Relaxed structures from a DFT study of Ru on Ni's site at the 1/2⟨110⟩ edge dislocation in Ni (Fm-3m)

They can include metastable forms and reference structures, such as a clean host or a free molecule. Learned potentials proposed many of the starting structures, and made any amorphous part.

The defect in the dipole's cell (Ni743Ru, net moment 478.2 μB), relaxed in RPBE with the first 500 atoms held:
744
Lattice="39.1815 0 0 0.065 24.6281 2.177 0 0 8.7077" pbc="T T T"
Ni 5.108 1.244 0.644
Ni 7.734 1.296 0.631
Ni 10.379 1.299 0.629
Ni 13.014 1.258 0.639
Ni 31.193 6.863 0.636
Ni 33.701 6.915 0.635
Ni 36.202 7.001 0.634
Ni 38.684 7.111 0.64
Ni 26.06 0.731 0.725
Ni 28.665 0.705 0.728
Ni 31.269 0.728 0.726
Ni 23.46 0.802 0.715
Ni 33.866 0.796 0.716
Ni 20.858 0.911 0.698
Ni 36.464 0.9 0.699
Ni 18.248 1.038 0.679
Ni 39.068 1.021 0.682
Ni 2.495 1.144 0.663
Ni 15.633 1.165 0.658
Ni 1.95 7.242 0.672
Ni 16.267 7.271 0.694
Ni 4.35 7.377 0.751
Ni 13.881 7.39 0.792
Ni 6.726 7.414 0.866
Ni 9.112 7.386 0.933
Ni 11.504 7.396 0.901
Ni 17.029 3.124 1.344
Ni 3.725 3.226 1.322
Ni 14.4 3.247 1.309
Ni 6.372 3.305 1.284
Ni 9.052 3.316 1.261
Ni 11.738 3.307 1.273
Ni 24.807 2.797 1.403
Ni 27.382 2.752 1.409
Ni 29.956 2.751 1.409
Ni 32.53 2.794 1.404
Ni 22.227 2.881 1.39
Ni 35.106 2.874 1.392
Ni 19.637 2.994 1.37
Ni 37.691 2.981 1.375
Ni 1.107 3.103 1.352
Ni 32.411 8.943 1.363
Ni 34.887 9.013 1.372
Ni 37.35 9.117 1.386
Ni 0.614 9.246 1.412
Ni 34.765 15.207 1.408
Ni 3.046 9.382 1.454
Ni 15.171 9.404 1.471
Ni 5.475 9.473 1.51
Ni 12.743 9.474 1.529
Ni 37.196 15.342 1.452
Ni 0.458 15.472 1.48
Ni 2.919 15.581 1.495
Ni 5.393 15.655 1.505
Ni 7.874 15.692 1.512
Ni 10.355 15.694 1.513
Ni 12.835 15.663 1.506
Ni 7.901 9.487 1.557
Ni 10.321 9.48 1.565
Ni 7.706 5.32 1.839
Ni 10.4 5.315 1.826
Ni 4.979 5.29 1.928
Ni 13.115 5.297 1.888
Ni 18.449 5.08 2.047
Ni 2.304 5.186 2.016
Ni 15.824 5.208 1.991
Ni 26.131 4.813 2.101
Ni 28.675 4.793 2.104
Ni 31.219 4.811 2.102
Ni 23.583 4.872 2.093
Ni 33.765 4.868 2.095
Ni 21.026 4.964 2.076
Ni 36.318 4.956 2.081
Ni 38.884 5.065 2.058
Ni 33.618 11.035 2.101
Ni 36.073 11.129 2.122
Ni 38.519 11.255 2.146
Ni 6.521 23.87 2.143
Ni 9.123 23.899 2.14
Ni 11.729 23.88 2.143
Ni 1.777 11.389 2.175
Ni 4.22 11.498 2.208
Ni 13.998 11.509 2.219
Ni 6.668 11.551 2.242
Ni 35.863 17.345 2.189
Ni 38.304 17.478 2.225
Ni 1.602 17.592 2.234
Ni 4.101 17.68 2.233
Ni 6.608 17.737 2.232
Ni 11.627 17.743 2.233
Ni 9.118 17.758 2.233
Ni 30.05 23.306 2.238
Ni 32.679 23.351 2.227
Ni 35.293 23.446 2.207
Ni 37.903 23.568 2.189
Ni 1.325 23.69 2.171
Ni 16.931 23.709 2.169
Ni 3.924 23.797 2.155
Ni 14.329 23.814 2.152
Ni 9.111 11.559 2.261
Ni 11.552 11.55 2.251
Ni 1.19 1.083 2.85
Ni 16.941 1.103 2.846
Ni 3.801 1.199 2.83
Ni 14.324 1.217 2.825
Ni 6.419 1.277 2.813
Ni 9.055 1.302 2.806
Ni 11.7 1.285 2.81
Ni 29.938 6.85 2.813
Ni 32.447 6.885 2.813
Ni 34.953 6.954 2.812
Ni 37.446 7.053 2.812
Ni 0.732 7.174 2.829
Ni 17.476 7.196 2.843
Ni 34.812 13.142 2.85
Ni 27.362 0.712 2.904
Ni 29.968 0.711 2.905
Ni 24.76 0.761 2.898
Ni 32.568 0.757 2.899
Ni 35.164 0.845 2.885
Ni 22.16 0.853 2.884
Ni 19.554 0.973 2.865
Ni 37.765 0.959 2.868
Ni 3.156 7.313 2.882
Ni 15.07 7.342 2.914
Ni 37.253 13.266 2.881
Ni 0.512 13.399 2.909
Ni 2.961 13.516 2.931
Ni 5.305 19.762 2.947
Ni 7.85 19.805 2.942
Ni 10.393 19.809 2.942
Ni 12.938 19.773 2.947
Ni 5.539 7.412 2.986
Ni 12.693 7.405 3.028
Ni 5.42 13.593 2.951
Ni 7.882 13.627 2.967
Ni 10.342 13.628 2.97
Ni 12.802 13.6 2.956
Ni 36.792 19.465 3.01
Ni 0.195 19.583 2.977
Ni 2.755 19.685 2.958
Ni 7.917 7.398 3.088
Ni 10.31 7.385 3.107
Ni 34.149 19.347 3.078
Ni 7.709 3.316 3.446
Ni 10.396 3.313 3.439
Ni 38.988 3.041 3.541
Ni 18.335 3.058 3.535
Ni 2.413 3.166 3.515
Ni 15.718 3.189 3.505
Ni 5.044 3.275 3.48
Ni 13.074 3.287 3.467
Ni 33.65 8.973 3.544
Ni 28.669 2.746 3.586
Ni 23.518 2.835 3.574
Ni 26.095 2.769 3.584
Ni 31.243 2.767 3.585
Ni 33.817 2.83 3.576
Ni 20.934 2.935 3.558
Ni 36.397 2.925 3.561
Ni 36.121 9.061 3.555
Ni 38.576 9.179 3.574
Ni 1.832 9.315 3.608
Ni 35.98 15.273 3.609
Ni 38.416 15.409 3.645
Ni 3.975 21.765 3.647
Ni 6.55 21.832 3.638
Ni 11.697 21.841 3.638
Ni 14.274 21.78 3.647
Ni 9.123 21.859 3.636
Ni 4.26 9.437 3.658
Ni 13.957 9.45 3.677
Ni 6.689 9.487 3.714
Ni 9.111 9.482 3.743
Ni 11.531 9.481 3.729
Ni 1.686 15.53 3.666
Ni 4.155 15.623 3.677
Ni 6.633 15.678 3.686
Ni 9.115 15.697 3.69
Ni 11.595 15.683 3.687
Ni 32.739 21.32 3.747
Ni 35.373 21.423 3.711
Ni 37.983 21.548 3.684
Ni 1.394 21.666 3.663
Ni 9.055 5.318 4.001
Ni 11.751 5.312 4.023
Ni 6.346 5.315 4.052
Ni 14.48 5.262 4.12
Ni 19.742 5.019 4.241
Ni 37.598 5.008 4.248
Ni 0.997 5.125 4.218
Ni 17.145 5.144 4.201
Ni 3.63 5.245 4.156
Ni 24.858 4.838 4.275
Ni 27.404 4.798 4.28
Ni 29.947 4.797 4.28
Ni 32.491 4.835 4.277
Ni 22.306 4.915 4.263
Ni 35.04 4.909 4.266
Ni 34.847 11.077 4.288
Ni 37.297 11.19 4.31
Ni 0.557 11.322 4.337
Ni 34.66 17.274 4.329
Ni 2.625 23.747 4.339
Ni 5.222 23.839 4.325
Ni 15.63 23.765 4.337
Ni 7.821 23.89 4.318
Ni 10.426 23.895 4.318
Ni 13.029 23.852 4.323
Ni 2.998 11.449 4.368
Ni 5.444 11.532 4.402
Ni 12.774 11.536 4.413
Ni 7.89 11.559 4.431
Ni 10.331 11.557 4.436
Ni 37.078 17.414 4.389
Ni 0.359 17.538 4.409
Ni 2.849 17.64 4.411
Ni 5.354 17.713 4.409
Ni 12.881 17.723 4.41
Ni 7.863 17.752 4.409
Ni 10.373 17.755 4.41
Ni 31.367 23.322 4.411
Ni 33.986 23.393 4.394
Ni 36.598 23.506 4.375
Ni 18.234 23.647 4.355
Ni 39.206 23.63 4.357
Ni 18.248 1.038 5.032
Ni 39.068 1.021 5.036
Ni 2.495 1.144 5.017
Ni 5.109 1.244 4.998
Ni 15.633 1.165 5.012
Ni 7.734 1.296 4.985
Ni 10.379 1.299 4.983
Ni 13.014 1.258 4.993
Ni 31.193 6.863 4.99
Ni 33.701 6.915 4.989
Ni 36.202 7.001 4.988
Ni 38.684 7.111 4.994
Ni 1.95 7.242 5.026
Ni 16.267 7.271 5.048
Ni 36.033 13.2 5.043
Ni 26.06 0.731 5.079
Ni 28.665 0.706 5.082
Ni 31.269 0.728 5.08
Ni 23.46 0.802 5.069
Ni 33.866 0.796 5.069
Ni 20.858 0.911 5.052
Ni 36.464 0.9 5.053
Ni 4.35 7.376 5.105
Ni 13.881 7.39 5.146
Ni 38.473 13.333 5.073
Ni 1.735 13.461 5.097
Ni 4.189 13.56 5.118
Ni 6.651 13.615 5.137
Ni 9.112 13.63 5.148
Ni 11.572 13.618 5.142
Ni 1.477 19.636 5.143
Ni 4.031 19.727 5.128
Ni 14.212 19.741 5.128
Ni 6.578 19.788 5.12
Ni 9.122 19.812 5.119
Ni 11.665 19.796 5.121
Ni 6.726 7.414 5.22
Ni 35.48 19.403 5.214
Ni 38.089 19.525 5.168
Ni 9.112 7.386 5.287
Ni 11.504 7.395 5.255
Ni 6.372 3.305 5.638
Ni 9.051 3.316 5.615
Ni 11.738 3.307 5.626
Ni 22.227 2.881 5.744
Ni 35.106 2.874 5.746
Ni 19.637 2.994 5.724
Ni 37.691 2.981 5.728
Ni 1.107 3.103 5.706
Ni 17.029 3.124 5.698
Ni 3.725 3.226 5.675
Ni 14.4 3.247 5.663
Ni 32.411 8.943 5.716
Ni 34.887 9.013 5.726
Ni 37.35 9.117 5.739
Ni 24.807 2.797 5.757
Ni 27.382 2.752 5.762
Ni 29.956 2.751 5.763
Ni 32.53 2.794 5.758
Ni 0.614 9.246 5.765
Ni 3.046 9.382 5.808
Ni 15.171 9.404 5.825
Ni 34.765 15.207 5.761
Ni 37.196 15.342 5.806
Ni 0.458 15.472 5.834
Ni 2.919 15.581 5.849
Ni 0.1 21.609 5.85
Ni 2.686 21.719 5.832
Ni 15.564 21.736 5.831
Ni 5.263 21.803 5.819
Ni 12.985 21.815 5.818
Ni 7.837 21.851 5.813
Ni 10.41 21.855 5.814
Ni 5.475 9.473 5.864
Ni 7.901 9.487 5.911
Ni 10.321 9.48 5.919
Ni 12.743 9.474 5.883
Ni 5.393 15.655 5.858
Ni 7.874 15.692 5.866
Ni 10.355 15.694 5.867
Ni 12.835 15.663 5.86
Ni 34.06 21.365 5.905
Ni 36.681 21.485 5.874
Ni 7.706 5.32 6.193
Ni 10.4 5.315 6.18
Ni 13.115 5.297 6.241
Ni 15.824 5.208 6.345
Ni 4.98 5.29 6.282
Ni 23.583 4.872 6.447
Ni 33.765 4.868 6.449
Ni 21.026 4.964 6.43
Ni 36.318 4.956 6.435
Ni 18.449 5.08 6.401
Ni 38.884 5.065 6.412
Ni 2.304 5.186 6.37
Ni 26.131 4.813 6.455
Ni 28.675 4.793 6.458
Ni 31.219 4.811 6.456
Ni 33.618 11.035 6.455
Ni 36.073 11.129 6.476
Ni 38.519 11.255 6.5
Ni 1.777 11.389 6.529
Ni 35.863 17.345 6.543
Ni 37.903 23.568 6.542
Ni 1.325 23.69 6.525
Ni 16.931 23.709 6.523
Ni 3.924 23.797 6.508
Ni 14.329 23.814 6.506
Ni 6.521 23.87 6.497
Ni 9.123 23.899 6.494
Ni 11.729 23.88 6.496
Ni 4.22 11.498 6.562
Ni 13.998 11.509 6.572
Ni 6.668 11.551 6.596
Ni 9.111 11.559 6.614
Ni 11.552 11.55 6.605
Ni 38.304 17.478 6.579
Ni 1.602 17.592 6.588
Ni 4.101 17.68 6.587
Ni 6.608 17.737 6.586
Ni 11.627 17.743 6.587
Ni 9.118 17.758 6.587
Ni 30.05 23.306 6.592
Ni 32.679 23.351 6.581
Ni 35.293 23.446 6.561
Ni 35.164 0.845 7.239
Ni 22.16 0.853 7.238
Ni 19.554 0.973 7.219
Ni 37.765 0.959 7.222
Ni 1.19 1.083 7.204
Ni 16.941 1.103 7.2
Ni 3.801 1.199 7.184
Ni 14.324 1.217 7.179
Ni 6.419 1.277 7.167
Ni 9.056 1.302 7.16
Ni 11.699 1.285 7.164
Ni 29.938 6.85 7.167
Ni 32.447 6.885 7.167
Ni 34.953 6.954 7.166
Ni 37.446 7.053 7.167
Ni 0.732 7.174 7.183
Ni 17.476 7.196 7.197
Ni 3.156 7.313 7.236
Ni 34.812 13.142 7.204
Ni 37.253 13.266 7.235
Ni 27.362 0.712 7.258
Ni 29.968 0.711 7.259
Ni 24.76 0.761 7.252
Ni 32.568 0.757 7.253
Ni 15.07 7.342 7.268
Ni 5.539 7.412 7.34
Ni 0.512 13.399 7.263
Ni 2.961 13.516 7.285
Ni 5.42 13.593 7.305
Ni 7.882 13.627 7.321
Ni 10.342 13.628 7.324
Ni 12.802 13.6 7.31
Ni 0.195 19.583 7.331
Ni 2.755 19.685 7.312
Ni 5.305 19.762 7.3
Ni 7.85 19.805 7.296
Ni 10.393 19.809 7.296
Ni 12.938 19.773 7.301
Ni 7.917 7.398 7.442
Ni 12.694 7.405 7.382
Ni 34.149 19.347 7.432
Ni 36.792 19.465 7.364
Ni 10.31 7.385 7.461
Ni 5.044 3.275 7.834
Ni 7.709 3.316 7.8
Ni 10.396 3.314 7.793
Ni 13.074 3.287 7.821
Ni 28.669 2.746 7.94
Ni 23.518 2.835 7.928
Ni 26.095 2.769 7.938
Ni 31.243 2.767 7.939
Ni 33.817 2.83 7.93
Ni 20.934 2.935 7.912
Ni 36.397 2.925 7.915
Ni 38.988 3.041 7.895
Ni 18.335 3.058 7.889
Ni 2.413 3.167 7.869
Ni 15.718 3.19 7.859
Ni 33.65 8.973 7.898
Ni 36.121 9.061 7.909
Ni 38.576 9.179 7.928
Ni 1.832 9.315 7.962
Ni 4.26 9.437 8.012
Ni 13.957 9.45 8.031
Ni 35.98 15.273 7.963
Ni 38.416 15.409 7.999
Ni 1.686 15.53 8.02
Ni 4.155 15.623 8.031
Ni 6.633 15.678 8.04
Ni 9.115 15.697 8.045
Ni 11.595 15.683 8.042
Ni 37.984 21.548 8.038
Ni 1.394 21.666 8.017
Ni 3.975 21.765 8.001
Ni 6.55 21.832 7.992
Ni 11.697 21.841 7.992
Ni 14.274 21.78 8.001
Ni 9.123 21.859 7.99
Ni 6.689 9.487 8.068
Ni 9.111 9.482 8.098
Ni 11.531 9.481 8.083
Ni 32.739 21.32 8.101
Ni 35.373 21.423 8.065
Ni 6.346 5.315 8.406
Ni 9.054 5.318 8.355
Ni 11.751 5.312 8.377
Ni 3.63 5.245 8.51
Ni 14.48 5.262 8.474
Ni 24.858 4.838 8.629
Ni 27.404 4.798 8.634
Ni 29.947 4.797 8.635
Ni 32.491 4.835 8.631
Ni 22.306 4.915 8.617
Ni 35.04 4.909 8.62
Ni 19.742 5.019 8.595
Ni 37.598 5.008 8.602
Ni 0.997 5.125 8.572
Ni 17.145 5.144 8.556
Ni 34.847 11.077 8.642
Ni 37.297 11.19 8.664
Ni 0.557 11.322 8.691
Ni 2.998 11.449 8.722
Ni 34.66 17.274 8.683
Ni 37.078 17.414 8.743
Ni 33.986 23.393 8.749
Ni 36.598 23.506 8.729
Ni 18.234 23.647 8.709
Ni 39.206 23.63 8.711
Ni 2.625 23.747 8.694
Ni 5.222 23.839 8.679
Ni 15.63 23.765 8.691
Ni 7.821 23.89 8.672
Ni 10.426 23.895 8.672
Ni 13.029 23.852 8.677
Ni 5.444 11.532 8.757
Ni 12.774 11.536 8.767
Ni 7.89 11.559 8.785
Ni 10.331 11.557 8.79
Ni 0.359 17.538 8.763
Ni 2.85 17.64 8.765
Ni 5.354 17.713 8.763
Ni 12.881 17.723 8.764
Ni 7.863 17.752 8.763
Ni 10.373 17.755 8.764
Ni 31.367 23.322 8.765
Ni 36.033 13.2 9.397
Ni 38.473 13.333 9.427
Ni 1.735 13.461 9.452
Ni 4.189 13.56 9.472
Ni 6.651 13.615 9.491
Ni 9.112 13.63 9.502
Ni 11.572 13.618 9.496
Ni 38.089 19.525 9.522
Ni 1.477 19.636 9.497
Ni 4.031 19.727 9.482
Ni 14.212 19.741 9.482
Ni 6.578 19.788 9.475
Ni 9.121 19.812 9.473
Ni 11.665 19.796 9.475
Ni 35.48 19.403 9.569
Ni 36.681 21.485 10.228
Ni 0.1 21.609 10.204
Ni 2.686 21.719 10.186
Ni 15.564 21.736 10.185
Ni 5.263 21.803 10.173
Ni 12.985 21.815 10.173
Ni 7.837 21.851 10.168
Ni 10.41 21.855 10.168
Ni 34.06 21.365 10.259
Ni 28.683 6.846 0.636
Ni 23.667 6.919 0.637
Ni 26.174 6.864 0.637
Ni 21.171 7.008 0.637
Ni 18.698 7.127 0.649
Ni 24.97 8.945 1.366
Ni 27.45 8.912 1.357
Ni 29.93 8.911 1.356
Ni 22.498 9.018 1.377
Ni 20.039 9.13 1.393
Ni 17.599 9.268 1.423
Ni 25.083 15.134 1.371
Ni 32.34 15.127 1.352
Ni 22.629 15.22 1.419
Ni 20.199 15.356 1.448
Ni 17.761 15.49 1.479
Ni 15.304 15.595 1.496
Ni 28.71 17.221 1.935
Ni 26.321 17.202 1.987
Ni 31.096 17.195 1.989
Ni 23.775 11.03 2.112
Ni 26.235 10.988 2.085
Ni 28.696 10.974 2.075
Ni 31.156 10.986 2.083
Ni 21.322 11.139 2.127
Ni 23.938 17.234 2.093
Ni 33.47 17.217 2.102
Ni 18.879 11.272 2.151
Ni 16.441 11.409 2.182
Ni 21.54 17.358 2.181
Ni 19.103 17.495 2.223
Ni 16.629 17.609 2.233
Ni 14.132 17.694 2.234
Ni 27.405 23.309 2.238
Ni 24.773 23.358 2.227
Ni 22.152 23.458 2.208
Ni 19.538 23.584 2.188
Ni 24.92 6.886 2.814
Ni 27.428 6.851 2.813
Ni 22.417 6.959 2.813
Ni 19.93 7.064 2.817
Ni 27.481 13.048 2.79
Ni 29.922 13.045 2.789
Ni 25.036 13.07 2.82
Ni 32.366 13.067 2.815
Ni 22.587 13.149 2.854
Ni 20.146 13.279 2.882
Ni 17.706 13.417 2.91
Ni 15.259 13.531 2.934
Ni 20.639 19.48 3.017
Ni 18.049 19.6 2.98
Ni 15.488 19.702 2.958
Ni 23.295 19.361 3.09
Ni 26.022 19.297 3.186
Ni 28.722 19.289 3.221
Ni 31.425 19.288 3.183
Ni 26.21 8.924 3.538
Ni 28.69 8.907 3.532
Ni 31.171 8.922 3.535
Ni 26.296 15.123 3.505
Ni 28.707 15.123 3.48
Ni 31.126 15.117 3.503
Ni 23.733 8.973 3.55
Ni 21.266 9.07 3.56
Ni 18.816 9.196 3.582
Ni 16.384 9.34 3.622
Ni 23.854 15.164 3.553
Ni 33.552 15.156 3.557
Ni 21.411 15.283 3.603
Ni 18.984 15.424 3.643
Ni 16.536 15.546 3.665
Ni 14.07 15.634 3.678
Ni 24.708 21.331 3.748
Ni 22.066 21.434 3.713
Ni 19.451 21.564 3.686
Ni 16.856 21.684 3.663
Ni 27.382 21.294 3.779
Ni 30.069 21.289 3.779
Ni 27.51 17.218 4.124
Ni 29.903 17.212 4.126
Ni 25.125 17.203 4.206
Ni 32.281 17.19 4.22
Ni 25.005 11.007 4.273
Ni 27.466 10.977 4.255
Ni 29.926 10.976 4.253
Ni 32.388 11.005 4.268
Ni 22.546 11.082 4.293
Ni 20.097 11.201 4.314
Ni 17.659 11.342 4.342
Ni 22.742 17.28 4.312
Ni 15.219 11.466 4.377
Ni 20.329 17.425 4.383
Ni 17.871 17.554 4.407
Ni 15.383 17.655 4.41
Ni 26.086 23.328 4.41
Ni 28.728 23.303 4.416
Ni 23.462 23.401 4.394
Ni 20.845 23.518 4.375
Ni 28.683 6.846 4.99
Ni 23.667 6.918 4.991
Ni 26.174 6.863 4.99
Ni 21.171 7.007 4.99
Ni 18.697 7.126 5.002
Ni 28.703 13.044 4.962
Ni 23.811 13.098 5.007
Ni 26.262 13.054 4.977
Ni 31.144 13.05 4.976
Ni 33.59 13.096 5.009
Ni 21.362 13.206 5.042
Ni 18.924 13.347 5.073
Ni 16.483 13.478 5.099
Ni 14.031 13.571 5.122
Ni 16.767 19.654 5.145
Ni 21.96 19.414 5.222
Ni 19.341 19.54 5.173
Ni 24.67 19.33 5.314
Ni 32.792 19.307 5.309
Ni 27.378 19.294 5.39
Ni 30.069 19.286 5.389
Ni 24.971 8.944 5.72
Ni 27.452 8.907 5.709
Ni 29.931 8.91 5.71
Ni 22.497 9.017 5.731
Ni 20.036 9.124 5.745
Ni 25.079 15.137 5.687
Ni 27.502 15.124 5.665
Ni 29.917 15.119 5.662
Ni 32.339 15.126 5.704
Ni 22.625 15.215 5.738
Ni 17.598 9.267 5.777
Ni 20.198 15.353 5.803
Ni 17.761 15.488 5.832
Ni 15.304 15.595 5.848
Ni 26.045 21.31 5.945
Ni 31.408 21.296 5.942
Ni 23.384 21.375 5.906
Ni 20.757 21.497 5.875
Ni 18.152 21.626 5.851
Ni 28.727 21.291 5.961
Ni 26.318 17.217 6.33
Ni 28.708 17.22 6.288
Ni 31.095 17.195 6.342
Ni 26.241 10.977 6.436
Ni 28.697 10.972 6.428
Ni 31.157 10.985 6.436
Ni 23.932 17.246 6.429
Ni 23.775 11.036 6.458
Ni 21.315 11.124 6.476
Ni 18.877 11.27 6.504
Ni 16.44 11.409 6.536
Ni 33.469 17.216 6.456
Ni 21.537 17.357 6.531
Ni 19.539 23.583 6.541
Ni 19.103 17.493 6.576
Ni 16.628 17.608 6.587
Ni 14.132 17.693 6.587
Ni 27.406 23.311 6.593
Ni 24.772 23.358 6.58
Ni 22.153 23.456 6.561
Ni 27.486 13.043 7.142
Ni 29.924 13.044 7.142
Ni 24.92 6.886 7.168
Ni 27.428 6.85 7.167
Ni 22.417 6.959 7.167
Ni 19.93 7.063 7.171
Ni 22.577 13.132 7.199
Ni 25.044 13.058 7.165
Ni 32.368 13.066 7.169
Ni 20.141 13.274 7.235
Ni 17.704 13.416 7.264
Ni 15.257 13.53 7.288
Ni 18.05 19.6 7.333
Ni 15.488 19.702 7.312
Ni 23.293 19.369 7.44
Ni 20.643 19.479 7.371
Ni 26.022 19.305 7.54
Ni 31.426 19.288 7.536
Ni 28.723 19.289 7.576
Ni 28.724 15.122 7.833
Ni 26.21 8.922 7.891
Ni 28.69 8.906 7.886
Ni 31.171 8.922 7.89
Ni 23.733 8.975 7.902
Ni 21.266 9.068 7.914
Ni 18.817 9.196 7.936
Ni 26.314 15.124 7.853
Ni 31.134 15.117 7.857
Ru 23.856 15.174 7.908
Ni 33.554 15.156 7.911
Ni 16.385 9.34 7.976
Ni 21.393 15.285 7.96
Ni 18.969 15.426 7.997
Ni 16.529 15.547 8.019
Ni 14.069 15.634 8.032
Ni 19.452 21.564 8.039
Ni 16.856 21.684 8.017
Ni 24.707 21.333 8.103
Ni 27.384 21.295 8.135
Ni 30.07 21.289 8.133
Ni 22.066 21.437 8.068
Ni 27.519 17.216 8.475
Ni 29.908 17.212 8.48
Ni 25.005 11.005 8.626
Ni 27.466 10.976 8.608
Ni 29.926 10.975 8.607
Ni 32.388 11.004 8.622
Ni 22.546 11.08 8.647
Ni 25.148 17.227 8.574
Ni 32.284 17.19 8.575
Ni 20.099 11.202 8.668
Ni 17.66 11.342 8.697
Ni 15.22 11.466 8.731
Ni 22.734 17.306 8.677
Ni 20.323 17.43 8.739
Ni 23.462 23.403 8.748
Ni 20.845 23.52 8.728
Ni 17.868 17.555 8.761
Ni 15.381 17.656 8.764
Ni 26.086 23.327 8.764
Ni 28.728 23.303 8.771
Ni 28.703 13.044 9.316
Ni 26.264 13.05 9.334
Ni 31.144 13.051 9.33
Ni 23.811 13.091 9.375
Ni 33.59 13.096 9.363
Ni 21.361 13.206 9.401
Ni 18.926 13.349 9.427
Ni 16.483 13.479 9.453
Ni 14.031 13.571 9.476
Ni 19.339 19.543 9.526
Ni 16.766 19.654 9.498
Ni 21.952 19.433 9.585
Ni 24.646 19.326 9.672
Ni 27.372 19.289 9.744
Ni 30.069 19.286 9.743
Ni 32.792 19.307 9.663
Ni 27.504 15.122 10.016
Ni 29.918 15.119 10.016
Ni 20.751 21.504 10.231
Ni 18.151 21.627 10.205
Ni 26.041 21.303 10.297
Ni 28.725 21.289 10.315
Ni 31.408 21.296 10.296
Ni 23.381 21.38 10.263
